Relaxed surfaces of Ti3AlTbCa3O12 (Pc)

Miller indices refer to the conventional cell with roughly a = 9.3 Å, b = 5.5 Å, c = 9.3 Å, beta = 109.8°. A slab's termination, or an adsorbate's site, needn't be the most stable one. Unless it was free, the lattice is the bulk crystal's, which may come from another functional.

A (010) slab (4 Al, 12 Ca, 48 O, 4 Tb and 12 Ti atoms), relaxed in r2SCAN:
80
Lattice="9.2408 0 0 -3.1363 8.7091 0 0 0 25.8091" pbc="T T F"
O 5.436 1.422 7.863
O 2.59 3.485 7.879
O -0.762 5.843 7.924
O 5.663 7.775 7.966
O 2.743 0.693 8.505
Ca 7.668 0.942 8.55
Ca 1.44 5.429 8.638
O 5.892 5.174 8.7
Ti 4.634 0.205 8.842
Ti 1.692 2.333 8.843
O 0.066 3.405 8.808
Ti -1.558 4.592 8.919
O 3.123 7.754 8.869
Ca 4.641 3.334 8.968
Al 4.727 6.628 8.962
Tb -1.676 7.649 9.041
O 0.375 0.976 9.928
O 6.953 2.86 9.902
O 3.473 5.447 9.901
O 0.759 7.26 9.927
O 4.938 1.019 10.451
O 2.37 2.873 10.452
O -1.196 5.418 10.502
O 5.35 7.233 10.543
Tb 2.911 7.547 11.207
Ca -0.031 3.231 11.278
O 4.815 3.613 11.422
O -1.396 7.898 11.417
Ti 6.186 2.271 11.503
Ti 3.083 4.451 11.513
Al -0.041 6.577 11.514
Ti 0.012 0.022 11.553
O 7.348 0.684 11.636
O 1.281 5.167 11.564
Ca 3.067 1.096 11.852
Ca 6.133 5.545 11.892
O 1.096 7.643 12.582
O 0.585 1.464 12.663
O 7.28 3.285 12.657
O 3.703 5.852 12.654
O 5.205 1.464 13.146
O 2.659 3.285 13.152
O -0.918 5.852 13.155
O 5.716 7.643 13.227
Ca 1.512 5.545 13.917
Ca 7.687 1.096 13.957
O 2.728 0.684 14.173
O 5.901 5.167 14.245
Ti 4.633 0.022 14.256
Ti 1.565 2.271 14.306
Ti -1.537 4.451 14.296
Al 4.579 6.577 14.295
O 0.194 3.613 14.387
O 3.225 7.898 14.393
Ca 4.589 3.231 14.531
Tb -1.71 7.547 14.602
O 3.424 5.418 15.307
O 0.73 7.233 15.266
O 0.318 1.019 15.358
O 6.99 2.873 15.357
O 4.995 0.976 15.882
O 2.333 2.86 15.907
O -1.148 5.447 15.908
O 5.379 7.26 15.882
Ca 0.021 3.334 16.841
Al 0.106 6.628 16.847
Tb 2.944 7.649 16.768
Ti 3.062 4.592 16.89
O -1.498 7.754 16.94
Ti 0.014 0.205 16.967
Ti 6.313 2.333 16.966
O 4.686 3.405 17.001
O 1.271 5.174 17.109
Ca 6.06 5.429 17.171
O 7.363 0.693 17.304
Ca 3.048 0.942 17.259
O 1.043 7.775 17.843
O 0.816 1.422 17.947
O 7.211 3.485 17.93
O 3.858 5.843 17.885

A (101) slab (4 Al, 12 Ca, 48 O, 4 Tb and 12 Ti atoms), relaxed in r2SCAN with the first 32 atoms held:
80
Lattice="5.4206 0 0 0 15.134 0 0 0 25.6474" pbc="T T F"
O 3.943 9.435 10.955
O 3.977 1.837 11.105
Ti 4.022 11.338 11.439
Tb 1.055 13.214 11.368
Ca 1.589 1.845 11.521
Ti 4.077 3.699 11.489
Ca 1.137 5.615 11.457
Ti 4.063 7.502 11.477
Ca 1.568 9.416 11.5
Al 4.051 15.104 11.465
O 4.171 5.648 11.87
O 4.178 13.236 11.851
O 0.241 11.054 12.546
O 0.195 0.266 12.574
O 0.206 3.42 12.64
O 0.197 7.845 12.59
O 2.978 0.299 13.025
O 2.916 7.843 13.008
O 2.957 10.986 13.01
O 2.932 3.436 13.066
O 1.478 13.214 13.614
O 1.444 5.615 13.763
Tb 4.365 1.859 14.027
Al 1.37 3.749 14.124
Ti 1.344 7.478 14.148
Ca 4.283 9.394 14.116
Ti 1.358 11.28 14.136
Ti 1.399 15.117 14.098
Ca 3.832 5.624 14.18
Ca 3.853 13.194 14.159
O 1.243 1.88 14.51
O 1.25 9.426 14.528
O 3.098 0.04 7.917
O 3.09 3.675 7.887
O 3.108 7.693 7.897
O 3.126 11.158 7.964
O 1.163 5.671 8.32
O 1.256 13.16 8.455
Ca 4.172 13.169 8.544
Ca 4.198 5.63 8.576
Ca 4.261 1.821 8.838
O 1.175 1.86 8.845
Ti 1.603 3.765 8.816
Ti 1.578 7.482 8.799
O 1.114 9.467 8.795
Tb 4.257 9.491 8.768
Al 1.602 11.364 8.869
Ti 1.613 15.002 8.856
O 5.117 7.348 9.85
O 5.136 3.987 9.907
O 5.234 11.532 9.874
O 5.2 14.806 9.964
O 2.389 3.98 10.442
O 2.365 7.281 10.42
O 2.379 11.584 10.486
O 2.442 14.837 10.497
O 5.139 3.977 15.146
O 5.078 14.892 15.135
O 5.181 7.209 15.183
O 5.105 11.557 15.159
O 2.419 3.99 15.703
O 2.539 7.332 15.719
O 2.42 11.572 15.682
O 2.392 14.872 15.698
O 3.905 1.875 16.648
Ti 4.255 3.845 16.73
Al 4.281 7.486 16.723
O 3.92 9.385 16.724
Ca 1.506 1.918 16.766
Ti 4.313 11.306 16.784
Ti 4.308 15.036 16.782
Ca 1.485 9.326 16.855
Tb 1.461 5.72 16.959
Ca 1.499 13.195 17.054
O 3.748 5.676 17.24
O 3.872 13.21 17.246
O 0.368 0.065 17.707
O 0.348 3.8 17.696
O 0.375 7.494 17.685
O 0.376 11.231 17.718

A (31-1) slab (8 Al, 24 Ca, 96 O, 8 Tb and 24 Ti atoms), relaxed in r2SCAN with the first 64 atoms held:
160
Lattice="10.7133 0 0 -0.2199 15.1854 0 0 0 25.8644" pbc="T T F"
O 7.245 6.663 11.126
O 7.163 14.313 11.123
Ca 4.594 14.155 11.437
Tb 4.73 2.611 11.494
Ca 4.686 6.562 11.46
Ca 4.6 10.324 11.467
Ti 1.777 12.407 11.547
Ti 7.145 12.391 11.536
O 1.367 14.314 11.538
Al 1.966 1.004 11.6
Al 7.338 0.983 11.585
O 2.43 2.868 11.579
Ti 1.941 4.741 11.597
Ti 7.253 4.802 11.64
O 1.46 6.68 11.65
Ti 1.844 8.596 11.563
Ti 7.203 8.592 11.56
O 2.264 10.492 11.602
Ca 9.827 6.863 11.671
Ca 9.736 10.632 11.683
Ca 9.714 14.486 11.668
Tb 9.783 3.035 11.791
O 7.305 2.876 12.011
O 7.211 10.482 12.013
O 5.78 0.752 12.675
O 0.43 1.356 12.684
O 8.875 5.001 12.7
O 0.268 8.927 12.711
O 8.756 12.611 12.679
O 3.405 5.159 12.811
O 5.689 8.254 12.752
O 3.292 12.76 12.784
O 8.513 0.693 13.053
O 3.067 0.818 13.14
O 8.369 8.156 13.134
O 6.041 12.699 13.147
O 0.774 4.516 13.159
O 6.144 5.162 13.185
O 0.682 12.118 13.158
O 2.888 8.329 13.255
O 4.64 2.958 13.805
O 4.503 10.494 13.808
Ca 2.071 2.8 14.118
Ca 1.943 10.392 14.142
Ca 1.857 14.155 14.149
Ti 4.622 1.036 14.218
Ti 9.967 1.052 14.229
O 9.557 2.958 14.219
Tb 1.987 6.442 14.176
Ti 4.46 12.423 14.242
Ti 9.814 12.426 14.244
Ca 7.192 3.13 14.349
Al 4.595 4.813 14.267
Al 9.937 4.834 14.281
O 10.401 6.698 14.261
Ti 4.51 8.633 14.321
Ti 9.911 8.571 14.278
O 9.43 10.51 14.331
O 10.235 14.323 14.283
Ca 7.084 10.693 14.352
Ca 6.993 14.463 14.364
Tb 7.04 6.865 14.472
O 4.563 6.706 14.693
O 4.468 14.312 14.694
O 2.828 8.449 7.925
O 6.129 12.318 7.929
O 2.928 0.666 7.961
O 8.235 0.72 7.998
O 6.276 4.621 7.954
O 0.925 4.815 7.958
O 8.207 8.455 7.954
O 0.733 12.559 7.976
O 9.858 2.833 8.433
Ca 7.202 10.483 8.632
O 9.849 10.493 8.595
Ca 7.382 2.787 8.784
O 4.28 2.881 8.849
Ca 7.292 6.583 8.82
Ca 1.784 10.647 8.791
Ti 4.39 0.868 8.949
Ca 1.931 2.914 8.92
Ti 4.811 4.738 8.923
Ti 10.171 4.695 8.921
O 4.875 6.705 8.857
Ti 4.256 8.581 8.909
Ti 9.665 8.676 8.944
O 4.25 10.52 8.865
Tb 7.147 14.043 8.857
Ti 9.749 1.019 8.979
Ca 1.733 6.739 8.975
Al 4.671 12.32 8.989
Al 10.006 12.298 9.012
O 4.841 14.286 8.95
O 9.922 6.623 9.062
O 9.778 14.229 9.134
Tb 1.512 14.27 9.052
O 0.847 1.13 9.917
O 0.832 8.725 9.932
O 8.285 12.179 9.866
O 2.96 12.664 9.877
O 8.381 4.464 10.03
O 2.969 5.046 9.984
O 6.135 8.905 10.035
O 6.136 1.355 10.088
O 0.36 4.326 10.492
O 0.282 12.098 10.5
O 3.519 0.741 10.554
O 8.875 1.317 10.557
O 5.591 4.524 10.591
O 3.482 8.32 10.562
O 8.869 8.804 10.586
O 5.578 12.193 10.554
O 6.279 1.225 15.29
O 0.841 1.366 15.348
O 3.02 4.605 15.263
O 8.387 5.165 15.269
O 6.117 8.843 15.301
O 2.862 12.156 15.31
O 8.208 12.702 15.306
O 0.669 9.022 15.357
O 5.757 4.526 15.773
O 8.925 0.778 15.852
O 3.582 1.285 15.853
O 0.334 4.697 15.879
O 8.722 8.372 15.894
O 3.386 8.913 15.908
O 5.572 11.982 15.856
O 0.181 12.189 15.973
O 1.896 6.837 16.633
Al 1.646 8.697 16.827
O 1.789 14.319 16.8
Ca 9.963 14.266 16.842
Ti 1.732 1.123 16.905
Ti 7.103 1.111 16.914
Ca 9.979 2.914 16.93
Ti 2.135 4.821 16.862
Ti 7.509 4.937 16.879
Ca 10.111 6.709 16.896
O 6.899 6.789 16.884
Al 6.988 8.688 16.888
Tb 9.853 10.329 16.885
Ti 2.026 12.361 16.925
Ti 7.43 12.452 16.949
O 7.606 2.93 16.98
O 7.54 10.442 16.993
O 6.824 14.253 17.039
Ca 4.406 14.469 17.028
Ca 4.537 3.041 17.063
Ca 4.526 6.91 17.078
Tb 4.408 10.521 17.125
O 2.008 2.97 17.318
O 1.982 10.491 17.313
O 0.162 8.644 17.839
O 0.285 0.968 17.897
O 5.65 1.197 17.918
O 3.573 5.035 17.887
O 8.923 5.014 17.903
O 5.526 8.861 17.922
O 3.545 12.521 17.901
O 8.917 12.464 17.883

A (11-3) slab (8 Al, 24 Ca, 96 O, 8 Tb and 24 Ti atoms), relaxed in r2SCAN with the first 64 atoms held:
160
Lattice="10.727 0 0 0.1924 15.1858 0 0 0 25.7824" pbc="T T F"
O 3.354 2.896 11.122
O 3.562 10.447 11.139
Ca 6.001 2.744 11.42
Tb 5.99 10.342 11.358
Ti 3.418 0.985 11.533
Ti 8.856 4.782 11.533
Ca 6.061 6.514 11.457
Al 3.477 8.578 11.546
Ti 8.88 8.581 11.535
O 9.339 10.505 11.549
Ti 3.577 12.359 11.521
Ti 8.849 12.372 11.531
Ca 6.16 14.077 11.455
Al 8.759 1.006 11.561
O 9.245 2.856 11.577
Ti 3.433 4.841 11.574
O 8.404 6.698 11.572
Ca 0.954 10.646 11.636
O 8.502 14.304 11.557
Tb 0.833 3.174 11.654
Ca 0.937 6.815 11.686
Ca 1.009 14.408 11.667
O 3.476 6.72 12.037
O 3.549 14.281 11.981
O 1.733 1.288 12.579
O 4.999 4.48 12.644
O 1.943 8.799 12.649
O 7.299 1.331 12.736
O 10.407 5.063 12.682
O 7.317 9.055 12.701
O 5.123 12.052 12.697
O 10.427 12.747 12.699
O 2.218 4.459 13.048
O 2.342 12.043 13.046
O 9.842 0.665 13.111
O 4.513 1.301 13.106
O 9.977 8.314 13.117
O 4.608 8.904 13.088
O 7.716 4.6 13.15
O 7.792 12.211 13.159
O 6.093 6.731 13.8
O 6.301 14.282 13.817
Tb 8.729 14.177 14.036
Ca 8.707 2.727 14.133
Ca 8.741 6.58 14.098
Ca 8.801 10.349 14.135
Ti 0.669 1.022 14.209
Ti 6.124 1.008 14.199
O 0.322 2.953 14.235
Al 0.772 4.841 14.239
Ti 6.157 4.82 14.211
Ti 0.869 8.617 14.211
Ti 0.892 12.416 14.213
Al 6.216 12.413 14.224
O 1.351 14.34 14.227
Ca 3.556 3.058 14.345
O 1.257 6.691 14.255
Tb 3.572 7.009 14.332
Ti 6.172 8.676 14.252
O 0.416 10.533 14.25
Ca 3.694 14.481 14.314
Ca 3.676 10.65 14.364
O 6.095 2.93 14.659
O 6.215 10.555 14.715
O 4.403 0.847 7.872
O 9.707 0.973 7.938
O 7.827 4.626 7.886
O 2.368 4.662 7.945
O 4.403 8.32 7.9
O 9.797 8.661 7.908
O 2.549 12.206 7.894
O 7.889 12.401 7.988
O 0.813 6.637 8.513
O 0.893 14.238 8.472
Ca 3.474 14.204 8.657
Ca 3.315 2.81 8.758
O 5.744 2.942 8.831
Tb 3.192 6.545 8.752
O 6.482 6.727 8.785
Ca 8.837 6.717 8.795
Ca 3.428 10.315 8.802
Ti 5.841 0.932 8.899
Ti 6.389 4.719 8.868
Ti 0.528 8.49 8.887
Ti 5.892 8.517 8.883
O 5.858 10.504 8.863
Ca 8.914 10.613 8.886
Ti 1.091 12.393 8.882
O 6.485 14.269 8.904
Tb 8.814 14.309 8.931
Ti 0.454 0.912 8.966
Ca 8.914 2.901 8.973
Al 0.9 4.791 8.979
O 0.821 10.447 9.031
Al 6.402 12.336 8.964
O 0.697 2.877 9.165
O 2.296 0.698 9.909
O 7.668 1.196 9.914
O 9.934 4.926 9.879
O 9.93 12.59 9.876
O 4.534 5.218 9.959
O 2.388 8.28 9.967
O 7.702 8.888 9.995
O 4.719 12.647 9.96
O 10.365 8.203 10.443
O 10.241 0.629 10.479
O 5.011 0.798 10.525
O 7.22 4.513 10.491
O 1.818 5.053 10.52
O 5.057 8.378 10.52
O 7.247 12.066 10.549
O 1.943 12.611 10.49
O 7.728 0.749 15.224
O 4.465 5.081 15.18
O 7.797 8.356 15.24
O 2.468 8.874 15.22
O 4.658 12.624 15.238
O 2.298 1.343 15.27
O 10.005 5.171 15.296
O 10.045 12.858 15.285
O 4.928 0.688 15.771
O 1.871 4.499 15.823
O 7.223 5.108 15.82
O 5.016 8.32 15.77
O 1.982 12.176 15.83
O 7.328 12.676 15.828
O 10.351 0.903 15.888
O 10.444 8.493 15.918
O 8.92 2.945 16.645
Tb 0.595 2.895 16.72
O 8.798 10.574 16.747
Al 8.586 1.038 16.793
Ti 3.668 4.931 16.839
Ti 9.088 4.917 16.823
O 3.235 6.769 16.811
Ti 8.662 8.606 16.843
Al 3.297 8.728 16.83
Ti 3.808 12.488 16.843
Ti 3.194 1.115 16.858
O 3.774 2.905 16.946
Ca 0.778 10.422 16.899
O 3.962 10.477 16.887
Tb 6.302 10.747 16.937
Ti 9.163 12.593 16.876
Ca 6.182 3.001 17.027
Ca 0.887 6.827 17.037
Ca 0.896 14.284 16.976
O 3.273 14.302 17.012
Ca 6.264 6.801 17.118
Ca 6.467 14.498 17.097
O 8.977 14.408 17.239
O 8.764 6.762 17.341
O 7.168 1.238 17.821
O 1.689 1.275 17.831
O 10.546 4.717 17.84
O 7.115 8.858 17.809
O 10.613 12.337 17.847
O 5.108 4.999 17.86
O 1.89 8.767 17.856
O 5.3 12.549 17.864
